Relaxed structures: R-3m Bi2Te2Se(0001) on P-3m1 AgScSe2(10-10)

3 cells of Bi2Te2Se(0001) on 2 of AgScSe2(10-10), with [1-100] along [1-21-3]; the film is strained by +4.2% and +2.0% in the plane and −2.9% along its normal. The learned potential PET-MAD placed the film on the substrate, for up to three pairs of terminations. DFT then relaxed up to 6 Å on each side of the interface, with the rest of the substrate held and the rest of the film rigid, and the same atoms of each slab alone.

The interface (14 Ag, 18 Bi, 14 Sc, 37 Se and 18 Te atoms), relaxed in r2SCAN+rVV10:
101
Lattice="3.8851 6.591 0 -3.8851 6.591 0 0 0 64.8" pbc="T T F"
Se -1.942 8.192 6.581
Se 1.943 8.192 6.581
Sc -0.001 2.927 7.764
Ag -0.004 6.527 7.821
Sc -0.001 9.518 7.764
Ag -0.004 13.118 7.821
Se -1.944 4.685 8.675
Se 1.941 4.685 8.675
Se 0 1.694 10.06
Se 0 8.285 10.06
Ag -1.945 6.482 10.999
Ag 1.94 6.482 10.999
Sc -1.943 9.883 11.06
Sc 1.942 9.883 11.06
Se 0 4.833 12.172
Se 0 11.424 12.172
Se -1.942 8.349 13.294
Se 1.942 8.349 13.294
Ag 0 0 14.415
Sc 0 3.295 14.415
Ag 0 6.591 14.415
Sc 0 9.886 14.415
Se -1.942 4.833 15.537
Se 1.942 4.833 15.537
Se 0 1.758 16.659
Se 0 8.349 16.659
Sc -1.942 3.295 17.78
Sc 1.943 3.295 17.78
Ag -1.942 6.591 17.78
Ag 1.942 6.591 17.78
Se 0 4.833 18.901
Se 0 11.424 18.901
Se -1.942 8.349 20.023
Se 1.942 8.349 20.023
Ag 0 0 21.145
Sc 0 3.295 21.145
Ag 0 6.591 21.145
Sc 0 9.886 21.145
Se -1.942 4.833 22.266
Se 1.942 4.833 22.266
Se 0 1.758 23.388
Se 0 8.349 23.388
Sc -1.931 3.331 24.459
Sc 1.928 3.329 24.464
Ag -1.927 6.761 24.717
Ag 1.925 6.754 24.688
Se -0.001 11.503 25.438
Se -0.002 4.946 25.476
Se -1.934 8.55 26.892
Se 1.927 8.54 26.901
Ag -0.007 0.192 27.652
Sc -0.008 3.731 27.741
Sc -0.001 10.28 27.734
Ag 0.012 7.055 28.535
Se -1.972 5.138 28.787
Se 1.966 5.1 28.804
Te -0.081 8.337 31.221
Te -0.049 3.853 31.382
Te -0.039 12.824 31.404
Bi 1.301 6.162 33.014
Bi 1.282 10.564 33.023
Bi -2.612 8.339 33.075
Se -1.35 6.055 34.827
Se 2.552 8.325 34.802
Se -1.331 10.618 34.832
Bi -0.013 3.945 36.612
Bi -0.013 8.339 36.612
Bi -0.013 12.733 36.612
Te 1.299 6.14 38.306
Te -2.586 8.337 38.306
Te 1.299 10.534 38.306
Te -1.33 6.145 41.353
Te 2.555 8.342 41.353
Te -1.33 10.539 41.353
Bi -0.018 3.948 43.045
Bi -0.018 8.342 43.045
Bi -0.018 12.736 43.045
Se 1.282 6.142 44.832
Se -2.603 8.339 44.832
Se 1.282 10.536 44.832
Bi -1.308 6.142 46.623
Bi 2.577 8.339 46.623
Bi -1.308 10.537 46.623
Te 0.004 3.943 48.317
Te 0.004 8.337 48.317
Te 0.004 12.731 48.317
Te 1.26 6.145 51.364
Te -2.625 8.342 51.364
Te 1.26 10.539 51.364
Bi -1.313 6.145 53.056
Bi 2.572 8.342 53.056
Bi -1.313 10.539 53.056
Se 0.012 3.948 54.826
Se 0.012 8.342 54.826
Se 0.012 12.736 54.826
Bi 1.316 6.146 56.621
Bi -2.569 8.343 56.621
Bi 1.316 10.54 56.621
Te -1.25 6.144 58.307
Te 2.635 8.341 58.307
Te -1.25 10.538 58.307

The strained slab of R-3m Bi2Te2Se(0001) alone (18 Bi, 9 Se and 18 Te atoms), relaxed in r2SCAN+rVV10:
45
Lattice="3.8851 6.591 0 -3.8851 6.591 0 0 0 40.32" pbc="T T F"
Te -0.078 3.977 6.691
Te -0.077 8.373 6.69
Te -0.079 12.767 6.689
Bi 1.232 6.177 8.373
Bi -2.649 8.374 8.375
Bi 1.233 10.572 8.375
Se -1.338 6.175 10.167
Se 2.547 8.37 10.165
Se -1.339 10.57 10.167
Bi -0.025 3.977 11.935
Bi -0.025 8.371 11.935
Bi -0.025 12.765 11.935
Te 1.286 6.172 13.629
Te -2.599 8.369 13.629
Te 1.286 10.566 13.629
Te -1.342 6.176 16.676
Te 2.543 8.373 16.676
Te -1.342 10.57 16.676
Bi -0.031 3.98 18.369
Bi -0.031 8.374 18.369
Bi -0.031 12.768 18.369
Se 1.269 6.174 20.155
Se -2.616 8.371 20.155
Se 1.269 10.568 20.155
Bi -1.321 6.174 21.946
Bi 2.564 8.371 21.946
Bi -1.321 10.568 21.946
Te -0.009 3.975 23.64
Te -0.009 8.369 23.64
Te -0.009 12.763 23.64
Te 1.248 6.176 26.687
Te -2.637 8.373 26.687
Te 1.248 10.57 26.687
Bi -1.326 6.177 28.38
Bi 2.559 8.374 28.38
Bi -1.326 10.571 28.38
Se -0.001 3.98 30.149
Se -0.001 8.374 30.149
Se -0.001 12.768 30.149
Bi 1.303 6.178 31.944
Bi -2.582 8.375 31.944
Bi 1.303 10.572 31.944
Te -1.263 6.176 33.631
Te 2.622 8.373 33.631
Te -1.263 10.57 33.631
